Relaxed structures: P-4m2 HgCdTe2(100) [zincblende (110)] on P4mm PbTiO3(100)

3 cells of HgCdTe2(100) on 6 of PbTiO3(100), with [011] along [001]; the film is strained by +3.5% and +2.9% in the plane and −2.7% along its normal. The learned potential PET-MAD placed the film on the substrate, for up to three pairs of terminations. DFT then relaxed up to 6 Å on each side of the interface, with the rest of the substrate held and the rest of the film rigid, and the same atoms of each slab alone.

The interface (15 Cd, 15 Hg, 90 O, 30 Pb, 30 Te and 30 Ti atoms), relaxed in r2SCAN+rVV10:
210
Lattice="0 8.2659 0 -11.686 0 0 0 0 53.76" pbc="T T F"
O -9.741 2.581 6.748
O -5.845 2.581 6.748
O -1.95 2.581 6.748
O -9.741 6.714 6.748
O -5.845 6.714 6.748
O -1.95 6.714 6.748
Pb -11.676 3.959 6.759
Pb -7.781 3.959 6.759
Pb -3.886 3.959 6.759
Pb -11.676 8.092 6.759
Pb -7.781 8.092 6.759
Pb -3.886 8.092 6.759
O -9.745 0.439 8.608
O -5.849 0.439 8.608
O -1.954 0.439 8.608
Ti -9.734 2.214 8.595
Ti -5.839 2.214 8.595
Ti -1.944 2.214 8.595
O -7.793 2.579 8.627
O -3.898 2.579 8.627
O -0.002 2.579 8.627
O -9.745 4.572 8.608
O -5.849 4.572 8.608
O -1.954 4.572 8.608
Ti -9.734 6.347 8.595
Ti -5.839 6.347 8.595
Ti -1.944 6.347 8.595
O -7.793 6.712 8.627
O -3.898 6.712 8.627
O -0.002 6.712 8.627
O -9.742 2.558 10.6
O -5.847 2.558 10.6
O -1.951 2.558 10.6
Pb -11.678 4.118 10.623
Pb -7.783 4.118 10.623
Pb -3.887 4.118 10.623
O -9.742 6.691 10.6
O -5.847 6.691 10.6
O -1.951 6.691 10.6
Pb -11.678 8.251 10.623
Pb -7.783 8.251 10.623
Pb -3.887 8.251 10.623
O -9.738 0.443 12.533
O -5.843 0.443 12.533
O -1.948 0.443 12.533
Ti -9.738 2.231 12.533
Ti -5.843 2.231 12.533
Ti -1.948 2.231 12.533
O -7.791 2.542 12.533
O -3.895 2.542 12.533
O 0 2.542 12.533
O -9.738 4.576 12.533
O -5.843 4.576 12.533
O -1.948 4.576 12.533
Ti -9.738 6.364 12.533
Ti -5.843 6.364 12.533
Ti -1.948 6.364 12.533
O -7.791 6.676 12.533
O -3.895 6.676 12.533
O 0 6.676 12.533
Pb -7.791 0.016 14.481
Pb -3.895 0.016 14.481
Pb 0 0.016 14.481
O -9.738 2.542 14.481
O -5.843 2.542 14.481
O -1.948 2.542 14.481
Pb -7.791 4.149 14.481
Pb -3.895 4.149 14.481
Pb 0 4.149 14.481
O -9.738 6.676 14.481
O -5.843 6.676 14.481
O -1.948 6.676 14.481
O -9.738 0.443 16.429
O -5.843 0.443 16.429
O -1.948 0.443 16.429
Ti -9.738 2.231 16.429
Ti -5.843 2.231 16.429
Ti -1.948 2.231 16.429
O -7.791 2.542 16.429
O -3.895 2.542 16.429
O 0 2.542 16.429
O -9.738 4.576 16.429
O -5.843 4.576 16.429
O -1.948 4.576 16.429
Ti -9.738 6.364 16.429
Ti -5.843 6.364 16.429
Ti -1.948 6.364 16.429
O -7.791 6.676 16.429
O -3.895 6.676 16.429
O 0 6.676 16.429
Pb -7.791 0.016 18.377
Pb -3.895 0.016 18.377
Pb 0 0.016 18.377
O -9.738 2.542 18.377
O -5.843 2.542 18.377
O -1.948 2.542 18.377
Pb -7.791 4.149 18.377
Pb -3.895 4.149 18.377
Pb 0 4.149 18.377
O -9.738 6.676 18.377
O -5.843 6.676 18.377
O -1.948 6.676 18.377
O -9.717 0.447 20.247
Ti -9.75 2.217 20.291
Ti -5.817 2.245 20.331
Ti -1.949 2.26 20.288
O -11.68 2.549 20.312
O -3.895 2.544 20.301
O -5.844 4.58 20.284
O -1.948 4.588 20.28
Ti -5.833 6.347 20.281
Ti -9.741 6.356 20.313
Ti -1.95 6.352 20.309
O -11.679 6.662 20.306
O -7.782 6.687 20.307
O -3.898 6.681 20.323
O -5.851 0.474 20.356
O -1.948 0.484 20.364
O -7.79 2.556 20.363
O -9.726 4.581 20.386
O -1.985 2.667 22.24
Pb -7.865 0.045 22.284
Pb -3.805 0.1 22.332
O -9.756 2.31 22.288
O -5.774 2.591 22.343
Pb -7.717 4.167 22.335
O -5.89 6.559 22.256
O -1.906 6.637 22.262
O -9.704 6.729 22.265
Pb -11.675 0.022 22.384
Pb -0.054 4.298 22.372
Pb -3.93 4.225 22.536
O -1.882 0.524 23.906
O -9.699 4.465 23.942
Ti -1.915 2.292 24.037
Ti -9.773 2.325 24.095
Ti -9.723 6.222 24.144
Ti -5.874 6.546 24.067
O -3.886 6.698 24.142
O -5.851 0.364 24.156
Ti -5.903 2.113 24.216
O -7.772 2.49 24.202
O -1.983 4.642 24.219
Ti -1.99 6.398 24.166
O -11.61 6.596 24.188
O -7.841 6.71 24.211
O -0.032 2.619 24.266
O -3.831 2.49 24.35
O -5.912 4.82 24.549
O -9.873 0.61 24.6
Cd -6.854 4.847 26.629
Cd -10.749 8.246 26.55
Te -1.842 7.79 26.777
Te -5.944 2.271 27.046
Te -9.487 5.689 27.03
Cd -3.243 1.937 27.055
Te -1.913 3.743 28.8
Hg -10.748 3.883 28.81
Te -5.771 6.457 28.817
Te -9.775 1.195 28.921
Hg -2.939 6.41 29.011
Hg -7.01 0.69 29.201
Te -5.799 2.434 31.136
Cd -2.921 2.371 31.135
Cd -6.817 5.126 31.135
Te -9.694 5.189 31.136
Cd -10.712 7.881 31.135
Te -1.903 7.944 31.136
Hg -6.838 0.997 33.379
Te -9.715 1.056 33.377
Hg -10.733 3.752 33.379
Te -1.925 3.811 33.377
Hg -2.942 6.507 33.379
Te -5.82 6.567 33.377
Te -5.799 2.434 35.62
Cd -2.921 2.371 35.619
Cd -6.817 5.126 35.619
Te -9.694 5.189 35.62
Cd -10.712 7.881 35.619
Te -1.903 7.944 35.62
Hg -6.838 0.997 37.862
Te -9.715 1.056 37.861
Hg -10.733 3.752 37.862
Te -1.925 3.811 37.861
Hg -2.942 6.507 37.862
Te -5.82 6.567 37.861
Te -5.799 2.434 40.104
Cd -2.921 2.371 40.102
Cd -6.817 5.126 40.102
Te -9.694 5.189 40.104
Cd -10.712 7.881 40.102
Te -1.903 7.944 40.104
Hg -6.838 0.997 42.346
Te -9.715 1.056 42.344
Hg -10.733 3.752 42.346
Te -1.925 3.811 42.344
Hg -2.942 6.507 42.346
Te -5.82 6.567 42.344
Cd -2.912 2.41 44.639
Te -5.785 2.481 44.579
Te -9.68 5.236 44.579
Cd -6.807 5.165 44.639
Cd -10.702 7.921 44.639
Te -1.89 7.992 44.579
Hg -7.102 0.629 46.225
Hg -10.997 3.385 46.225
Hg -3.207 6.14 46.225
Te -9.775 0.977 46.964
Te -1.985 3.733 46.964
Te -5.88 6.488 46.964

The strained slab of P-4m2 HgCdTe2(100) [zincblende (110)] alone (15 Cd, 15 Hg and 30 Te atoms), relaxed in r2SCAN+rVV10:
60
Lattice="0 8.2659 0 -11.686 0 0 0 0 33.6" pbc="T T F"
Te -5.812 2.375 6.564
Te -9.71 5.128 6.564
Te -1.921 7.884 6.559
Cd -3.134 2.027 7.337
Cd -7.029 4.787 7.334
Cd -10.926 7.544 7.331
Hg -6.742 1.071 8.874
Hg -10.638 3.824 8.877
Hg -2.847 6.588 8.873
Te -9.633 1.111 9
Te -1.843 3.866 9
Te -5.738 6.623 9.001
Cd -2.88 2.392 11.212
Te -5.758 2.456 11.213
Cd -6.776 5.148 11.212
Te -9.653 5.211 11.213
Cd -10.671 7.903 11.212
Te -1.862 7.966 11.213
Hg -6.797 1.019 13.456
Te -9.674 1.078 13.454
Hg -10.692 3.774 13.456
Te -1.883 3.833 13.454
Hg -2.901 6.529 13.456
Te -5.779 6.588 13.454
Cd -2.88 2.392 15.696
Te -5.758 2.456 15.697
Cd -6.776 5.148 15.696
Te -9.653 5.211 15.697
Cd -10.671 7.903 15.696
Te -1.862 7.966 15.697
Hg -6.797 1.019 17.94
Te -9.674 1.078 17.938
Hg -10.692 3.774 17.94
Te -1.883 3.833 17.938
Hg -2.901 6.529 17.94
Te -5.779 6.588 17.938
Cd -2.88 2.392 20.18
Te -5.758 2.456 20.181
Cd -6.776 5.148 20.18
Te -9.653 5.211 20.181
Cd -10.671 7.903 20.18
Te -1.862 7.966 20.181
Hg -6.797 1.019 22.424
Te -9.674 1.078 22.422
Hg -10.692 3.774 22.424
Te -1.883 3.833 22.422
Hg -2.901 6.529 22.424
Te -5.779 6.588 22.422
Cd -2.871 2.432 24.716
Te -5.744 2.503 24.656
Cd -6.766 5.187 24.716
Te -9.639 5.258 24.656
Cd -10.661 7.942 24.716
Te -1.849 8.014 24.656
Hg -7.061 0.651 26.302
Hg -10.956 3.406 26.302
Hg -3.165 6.162 26.302
Te -9.734 0.999 27.041
Te -1.944 3.754 27.041
Te -5.839 6.51 27.041

The interface (15 Cd, 15 Hg, 90 O, 30 Pb, 30 Te and 30 Ti atoms), relaxed in r2SCAN+rVV10:
210
Lattice="0 8.2659 0 -11.686 0 0 0 0 53.76" pbc="T T F"
O -9.741 2.581 6.555
O -5.845 2.581 6.555
O -1.95 2.581 6.555
Pb -11.676 3.959 6.566
Pb -7.781 3.959 6.566
Pb -3.886 3.959 6.566
O -9.741 6.714 6.555
O -5.845 6.714 6.555
O -1.95 6.714 6.555
Pb -11.676 8.092 6.566
Pb -7.781 8.092 6.566
Pb -3.886 8.092 6.566
O -9.745 0.439 8.416
O -5.849 0.439 8.416
O -1.954 0.439 8.416
Ti -9.734 2.214 8.402
Ti -5.839 2.214 8.402
Ti -1.944 2.214 8.402
O -7.793 2.579 8.434
O -3.898 2.579 8.434
O -0.002 2.579 8.434
O -9.745 4.572 8.416
O -5.849 4.572 8.416
O -1.954 4.572 8.416
Ti -9.734 6.347 8.402
Ti -5.839 6.347 8.402
Ti -1.944 6.347 8.402
O -7.793 6.712 8.434
O -3.898 6.712 8.434
O -0.002 6.712 8.434
O -9.742 2.558 10.407
O -5.847 2.558 10.407
O -1.951 2.558 10.407
Pb -11.678 4.118 10.431
Pb -7.783 4.118 10.431
Pb -3.887 4.118 10.431
O -9.742 6.691 10.407
O -5.847 6.691 10.407
O -1.951 6.691 10.407
Pb -11.678 8.251 10.431
Pb -7.783 8.251 10.431
Pb -3.887 8.251 10.431
O -9.738 0.443 12.341
O -5.843 0.443 12.341
O -1.948 0.443 12.341
Ti -9.738 2.231 12.341
Ti -5.843 2.231 12.341
Ti -1.948 2.231 12.341
O -7.791 2.542 12.341
O -3.895 2.542 12.341
O 0 2.542 12.341
O -9.738 4.576 12.341
O -5.843 4.576 12.341
O -1.948 4.576 12.341
Ti -9.738 6.364 12.341
Ti -5.843 6.364 12.341
Ti -1.948 6.364 12.341
O -7.791 6.676 12.341
O -3.895 6.676 12.341
O 0 6.676 12.341
Pb -7.791 0.016 14.288
Pb -3.895 0.016 14.288
Pb 0 0.016 14.288
O -9.738 2.542 14.288
O -5.843 2.542 14.288
O -1.948 2.542 14.288
Pb -7.791 4.149 14.288
Pb -3.895 4.149 14.288
Pb 0 4.149 14.288
O -9.738 6.676 14.288
O -5.843 6.676 14.288
O -1.948 6.676 14.288
O -9.738 0.443 16.236
O -5.843 0.443 16.236
O -1.948 0.443 16.236
Ti -9.738 2.231 16.236
Ti -5.843 2.231 16.236
Ti -1.948 2.231 16.236
O -7.791 2.542 16.236
O -3.895 2.542 16.236
O 0 2.542 16.236
O -9.738 4.576 16.236
O -5.843 4.576 16.236
O -1.948 4.576 16.236
Ti -9.738 6.364 16.236
Ti -5.843 6.364 16.236
Ti -1.948 6.364 16.236
O -7.791 6.676 16.236
O -3.895 6.676 16.236
O 0 6.676 16.236
Pb -7.791 0.016 18.184
Pb -3.895 0.016 18.184
Pb 0 0.016 18.184
O -9.738 2.542 18.184
O -5.843 2.542 18.184
O -1.948 2.542 18.184
Pb -7.791 4.149 18.184
Pb -3.895 4.149 18.184
Pb 0 4.149 18.184
O -9.738 6.676 18.184
O -5.843 6.676 18.184
O -1.948 6.676 18.184
O -9.734 0.438 20.088
O -5.845 0.454 20.116
Ti -9.73 2.203 20.087
Ti -5.843 2.215 20.11
Ti -1.954 2.232 20.088
O -7.794 2.535 20.135
O -3.893 2.543 20.129
O -11.682 2.554 20.111
O -5.836 4.598 20.128
O -1.939 4.593 20.092
Ti -9.728 6.381 20.105
Ti -5.841 6.37 20.098
Ti -1.957 6.362 20.104
O -7.79 6.672 20.12
O -3.893 6.672 20.123
O -0.002 6.667 20.138
O -1.946 0.463 20.161
O -9.749 4.601 20.165
O -9.781 2.452 22.065
O -5.819 2.526 22.097
O -1.921 2.622 22.051
Pb -11.655 4.244 22.061
O -5.851 6.645 22.086
O -1.948 6.586 22.107
O -9.724 6.693 22.094
Pb -0.011 0.06 22.239
Pb -7.765 4.203 22.205
Pb -3.944 4.21 22.205
Pb -7.827 0.083 22.276
Pb -3.855 0.104 22.266
O -1.921 0.535 23.804
Ti -1.918 2.323 23.848
O -9.72 4.554 23.827
Ti -5.864 2.218 23.944
Ti -9.777 2.254 23.88
Ti -9.747 6.318 23.912
Ti -1.953 6.327 23.935
Ti -5.84 6.396 23.887
O -9.758 0.49 24.041
O -5.848 0.454 24
O -7.799 2.51 24.027
O -5.84 4.629 23.991
O -11.684 2.542 24.12
O -3.864 2.499 24.065
O -1.971 4.581 24.069
O -11.676 6.622 24.076
O -7.791 6.643 24.092
O -3.895 6.676 24.083
Te -1.888 8.038 26.764
Te -5.836 2.719 26.883
Te -9.714 5.589 26.905
Hg -3.155 2.197 27.297
Hg -7.053 5.159 27.435
Hg -10.924 8.024 27.501
Te -1.882 4.082 29.047
Cd -6.754 1.289 29.116
Cd -10.737 4.146 29.102
Cd -2.802 6.802 29.105
Te -5.677 6.925 29.139
Te -9.604 1.516 29.182
Te -1.843 0.007 31.354
Hg -2.861 2.703 31.355
Te -5.739 2.762 31.354
Te -9.634 5.518 31.354
Hg -6.757 5.458 31.355
Hg -10.652 8.214 31.355
Cd -6.736 1.321 33.595
Te -9.613 1.385 33.597
Cd -10.631 4.077 33.595
Te -1.822 4.14 33.597
Cd -2.84 6.832 33.595
Te -5.718 6.895 33.597
Te -1.843 0.007 35.837
Hg -2.861 2.703 35.839
Te -5.739 2.762 35.837
Te -9.634 5.518 35.837
Hg -6.757 5.458 35.839
Hg -10.652 8.214 35.839
Cd -6.736 1.321 38.079
Te -9.613 1.385 38.081
Cd -10.631 4.077 38.079
Te -1.822 4.14 38.081
Cd -2.84 6.832 38.079
Te -5.718 6.895 38.081
Te -1.843 0.007 40.321
Hg -2.861 2.703 40.323
Te -5.739 2.762 40.321
Te -9.634 5.518 40.321
Hg -6.757 5.458 40.323
Hg -10.652 8.214 40.323
Cd -6.736 1.321 42.563
Te -9.613 1.385 42.564
Cd -10.631 4.077 42.563
Te -1.822 4.14 42.564
Cd -2.84 6.832 42.563
Te -5.718 6.895 42.564
Te -1.804 0.034 44.781
Te -5.699 2.789 44.781
Te -9.594 5.544 44.781
Hg -2.802 2.753 44.909
Hg -6.698 5.508 44.909
Hg -10.593 8.263 44.909
Cd -6.989 0.962 46.454
Cd -10.885 3.717 46.454
Cd -3.094 6.473 46.454
Te -9.671 1.302 47.222
Te -1.88 4.058 47.222
Te -5.775 6.813 47.222

The strained slab of P-4m2 HgCdTe2(100) [zincblende (110)] alone (15 Cd, 15 Hg and 30 Te atoms), relaxed in r2SCAN+rVV10:
60
Lattice="0 8.2659 0 -11.686 0 0 0 0 33.6" pbc="T T F"
Te -5.784 2.672 6.555
Te -9.68 5.43 6.556
Te -1.888 8.183 6.557
Hg -3.11 2.322 7.298
Hg -7.006 5.078 7.297
Hg -10.901 7.832 7.298
Cd -6.714 1.345 8.88
Te -9.589 1.415 8.944
Cd -10.61 4.101 8.88
Te -1.799 4.173 8.944
Te -5.695 6.925 8.944
Cd -2.821 6.856 8.881
Te -5.728 2.747 11.176
Hg -2.851 2.687 11.178
Hg -6.746 5.443 11.178
Te -9.623 5.502 11.176
Hg -10.641 8.198 11.178
Te -1.833 8.257 11.176
Cd -6.725 1.306 13.418
Te -9.602 1.369 13.419
Cd -10.62 4.061 13.418
Te -1.812 4.124 13.419
Cd -2.83 6.816 13.418
Te -5.707 6.88 13.419
Te -5.728 2.747 15.66
Hg -2.851 2.687 15.662
Hg -6.746 5.443 15.662
Te -9.623 5.502 15.66
Hg -10.641 8.198 15.662
Te -1.833 8.257 15.66
Cd -6.725 1.306 17.902
Te -9.602 1.369 17.903
Cd -10.62 4.061 17.902
Te -1.812 4.124 17.903
Cd -2.83 6.816 17.902
Te -5.707 6.88 17.903
Te -5.728 2.747 20.144
Hg -2.851 2.687 20.145
Hg -6.746 5.443 20.145
Te -9.623 5.502 20.144
Hg -10.641 8.198 20.145
Te -1.833 8.257 20.144
Cd -6.725 1.306 22.386
Te -9.602 1.369 22.387
Cd -10.62 4.061 22.386
Te -1.812 4.124 22.387
Cd -2.83 6.816 22.386
Te -5.707 6.88 22.387
Te -1.793 0.018 24.604
Te -5.688 2.773 24.604
Te -9.584 5.529 24.604
Hg -2.792 2.737 24.731
Hg -6.687 5.492 24.731
Hg -10.582 8.248 24.731
Cd -6.979 0.946 26.276
Cd -10.874 3.702 26.276
Cd -3.083 6.457 26.276
Te -9.66 1.287 27.045
Te -1.869 4.042 27.045
Te -5.764 6.797 27.045

The interface (15 Cd, 15 Hg, 90 O, 30 Pb, 30 Te and 30 Ti atoms), relaxed in r2SCAN+rVV10:
210
Lattice="0 8.2659 0 -11.686 0 0 0 0 56" pbc="T T F"
O -11.683 2.51 7.408
O -7.788 2.51 7.408
O -3.892 2.51 7.408
O -11.683 6.643 7.408
O -7.788 6.643 7.408
O -3.892 6.643 7.408
O -9.738 0.468 7.518
O -5.842 0.468 7.518
O -1.947 0.468 7.518
O -9.738 4.601 7.518
O -5.842 4.601 7.518
O -1.947 4.601 7.518
Ti -9.741 2.236 7.597
Ti -5.845 2.236 7.597
Ti -1.95 2.236 7.597
Ti -9.741 6.369 7.597
Ti -5.845 6.369 7.597
Ti -1.95 6.369 7.597
Pb -7.791 0.076 9.261
Pb -3.896 0.076 9.261
Pb 0 0.076 9.261
Pb -7.791 4.209 9.261
Pb -3.896 4.209 9.261
Pb 0 4.209 9.261
O -9.738 2.512 9.406
O -5.843 2.512 9.406
O -1.948 2.512 9.406
O -9.738 6.645 9.406
O -5.843 6.645 9.406
O -1.948 6.645 9.406
O -9.74 0.462 11.372
O -5.844 0.462 11.372
O -1.949 0.462 11.372
Ti -9.745 2.227 11.392
Ti -5.849 2.227 11.392
Ti -1.954 2.227 11.392
O -7.79 2.549 11.369
O -3.894 2.549 11.369
O 0.001 2.549 11.369
O -9.74 4.594 11.372
O -5.844 4.594 11.372
O -1.949 4.594 11.372
Ti -9.745 6.36 11.392
Ti -5.849 6.36 11.392
Ti -1.954 6.36 11.392
O -7.79 6.682 11.369
O -3.894 6.682 11.369
O 0.001 6.682 11.369
Pb -7.791 0.016 13.305
Pb -3.895 0.016 13.305
Pb 0 0.016 13.305
O -9.738 2.542 13.305
O -5.843 2.542 13.305
O -1.948 2.542 13.305
Pb -7.791 4.149 13.305
Pb -3.895 4.149 13.305
Pb 0 4.149 13.305
O -9.738 6.676 13.305
O -5.843 6.676 13.305
O -1.948 6.676 13.305
O -9.738 0.443 15.253
O -5.843 0.443 15.253
O -1.948 0.443 15.253
Ti -9.738 2.231 15.253
Ti -5.843 2.231 15.253
Ti -1.948 2.231 15.253
O -7.791 2.542 15.253
O -3.895 2.542 15.253
O 0 2.542 15.253
O -9.738 4.576 15.253
O -5.843 4.576 15.253
O -1.948 4.576 15.253
Ti -9.738 6.364 15.253
Ti -5.843 6.364 15.253
Ti -1.948 6.364 15.253
O -7.791 6.676 15.253
O -3.895 6.676 15.253
O 0 6.676 15.253
Pb -7.791 0.016 17.201
Pb -3.895 0.016 17.201
Pb 0 0.016 17.201
O -9.738 2.542 17.201
O -5.843 2.542 17.201
O -1.948 2.542 17.201
Pb -7.791 4.149 17.201
Pb -3.895 4.149 17.201
Pb 0 4.149 17.201
O -9.738 6.676 17.201
O -5.843 6.676 17.201
O -1.948 6.676 17.201
O -9.738 0.443 19.148
O -5.843 0.443 19.148
O -1.948 0.443 19.148
Ti -9.738 2.231 19.148
Ti -5.843 2.231 19.148
Ti -1.948 2.231 19.148
O -7.791 2.542 19.148
O -3.895 2.542 19.148
O 0 2.542 19.148
O -9.738 4.576 19.148
O -5.843 4.576 19.148
O -1.948 4.576 19.148
Ti -9.738 6.364 19.148
Ti -5.843 6.364 19.148
Ti -1.948 6.364 19.148
O -7.791 6.676 19.148
O -3.895 6.676 19.148
O 0 6.676 19.148
O -9.732 2.549 21.084
O -5.849 2.556 21.085
O -1.95 2.554 21.077
Pb -11.683 4.124 21.061
Pb -7.792 4.12 21.064
Pb -3.897 4.13 21.061
O -9.742 6.687 21.082
O -5.84 6.682 21.083
O -1.948 6.684 21.083
Pb -7.79 8.259 21.061
Pb -3.894 8.254 21.065
Pb -0.001 8.255 21.063
O -3.9 2.574 23.043
O 0 2.563 23.038
O -7.794 6.697 23.044
O -9.723 0.436 23.091
O -5.845 0.435 23.069
O -1.968 0.419 23.074
Ti -9.739 2.222 23.098
Ti -5.844 2.214 23.083
Ti -1.95 2.203 23.065
O -7.792 2.575 23.061
O -9.755 4.556 23.073
O -5.844 4.565 23.095
O -1.934 4.573 23.072
Ti -9.742 6.338 23.076
Ti -5.843 6.351 23.088
Ti -1.945 6.354 23.093
O -3.894 6.705 23.056
O -0.001 6.709 23.051
O -5.841 2.564 24.945
O -1.944 2.571 24.896
Pb -7.771 3.962 24.943
Pb -3.907 3.954 24.925
Pb -0.018 3.975 24.902
O -9.739 6.696 24.922
O -5.843 6.723 24.928
Pb -11.668 8.095 24.946
Pb -7.822 8.108 24.902
Pb -3.88 8.098 24.929
O -9.752 2.569 24.952
O -1.95 6.693 24.956
Te -5.901 5.628 28.025
Te -9.802 0.13 28.15
Te -2.036 2.83 28.11
Cd -11.014 2.56 28.826
Cd -3.202 5.29 28.796
Cd -7.091 8.049 28.826
Hg -2.959 1.574 30.445
Hg -6.783 4.385 30.37
Hg -10.743 7.05 30.441
Te -5.846 1.614 30.517
Te -9.711 4.357 30.515
Te -1.954 7.11 30.506
Cd -6.867 0.138 32.74
Te -9.744 0.201 32.741
Cd -10.762 2.893 32.74
Te -1.953 2.956 32.741
Cd -2.971 5.648 32.74
Te -5.849 5.711 32.741
Hg -2.993 1.519 34.984
Te -5.87 1.578 34.982
Te -9.765 4.334 34.982
Hg -6.888 4.274 34.984
Hg -10.783 7.03 34.984
Te -1.975 7.089 34.982
Cd -6.867 0.138 37.224
Te -9.744 0.201 37.225
Cd -10.762 2.893 37.224
Te -1.953 2.956 37.225
Cd -2.971 5.648 37.224
Te -5.849 5.711 37.225
Hg -2.993 1.519 39.468
Te -5.87 1.578 39.466
Te -9.765 4.334 39.466
Hg -6.888 4.274 39.468
Hg -10.783 7.03 39.468
Te -1.975 7.089 39.466
Cd -6.867 0.138 41.708
Te -9.744 0.201 41.709
Cd -10.762 2.893 41.708
Te -1.953 2.956 41.709
Cd -2.971 5.648 41.708
Te -5.849 5.711 41.709
Te -5.87 1.578 43.949
Te -9.765 4.334 43.949
Te -1.975 7.089 43.949
Hg -2.993 1.519 43.951
Hg -6.888 4.274 43.951
Hg -10.783 7.03 43.951
Te -9.73 0.248 46.184
Cd -6.857 0.177 46.244
Cd -10.752 2.932 46.244
Te -1.94 3.003 46.184
Cd -2.962 5.688 46.244
Te -5.835 5.759 46.184
Hg -3.257 1.152 47.83
Hg -7.152 3.907 47.83
Hg -11.047 6.662 47.83
Te -5.93 1.5 48.569
Te -9.825 4.255 48.569
Te -2.035 7.01 48.569
